Relaxed surfaces of IrPtO4 (Cmmm)

Miller indices refer to the conventional cell with roughly a = 6.4 Å, b = 6.4 Å, c = 3.2 Å. A slab's termination, or an adsorbate's site, needn't be the most stable one. Unless it was free, the lattice is the bulk crystal's, which may come from another functional.

A (010) slab (4 Ir, 16 O and 4 Pt atoms), relaxed in r2SCAN:
24
Lattice="3.1787 0 0 0 6.3785 0 0 0 26.3321" pbc="T T F"
O 1.589 0 7.131
O 0 1.954 8.221
O 0 4.424 8.221
Ir 0 0 8.295
Pt 1.589 3.189 8.289
O 1.589 0 9.519
O 1.589 3.189 10.433
Pt 1.589 0 11.515
O 0 1.238 11.545
O 0 5.141 11.545
Ir 0 3.189 11.611
O 1.589 3.189 12.828
O 1.589 0 13.504
Ir 0 0 14.721
O 0 1.952 14.787
Pt 1.589 3.189 14.816
O 0 4.427 14.787
O 1.589 0 15.899
O 1.589 3.189 16.813
Pt 1.589 0 18.043
Ir 0 3.189 18.037
O 0 1.235 18.111
O 0 5.143 18.111
O 1.589 3.189 19.2

A (110) slab (6 Ir, 24 O and 6 Pt atoms), relaxed in r2SCAN:
36
Lattice="3.1787 0 0 0 9.0314 0 0 0 29.5772" pbc="T T F"
O 1.589 4.42 7.251
Ir 0 4.444 8.39
O 0 6.356 8.832
O 0 2.488 9.057
O 1.589 4.385 9.631
Pt 1.589 7.129 9.821
Pt 1.589 2.582 10.372
O 0 7.839 10.802
O 1.589 0.822 11.412
O 0 2.901 11.562
O 1.589 5.335 11.932
Ir 0 0.018 12.33
Ir 0 4.49 12.707
O 1.589 8.222 13.218
O 1.589 3.636 13.562
O 0 1.238 13.9
O 0 6.086 13.862
Pt 1.589 2.11 14.804
Pt 1.589 6.909 14.75
O 0 2.934 15.693
O 0 7.782 15.654
O 1.589 5.383 15.993
O 1.589 0.798 16.337
Ir 0 4.529 16.847
Ir 0 9.002 17.225
O 1.589 3.684 17.622
O 0 6.119 17.993
O 1.589 8.197 18.143
O 0 1.181 18.752
Pt 1.589 6.437 19.183
Pt 1.589 1.891 19.734
O 1.589 4.634 19.924
O 0 6.532 20.498
O 0 2.664 20.723
Ir 0 4.575 21.165
O 1.589 4.599 22.304
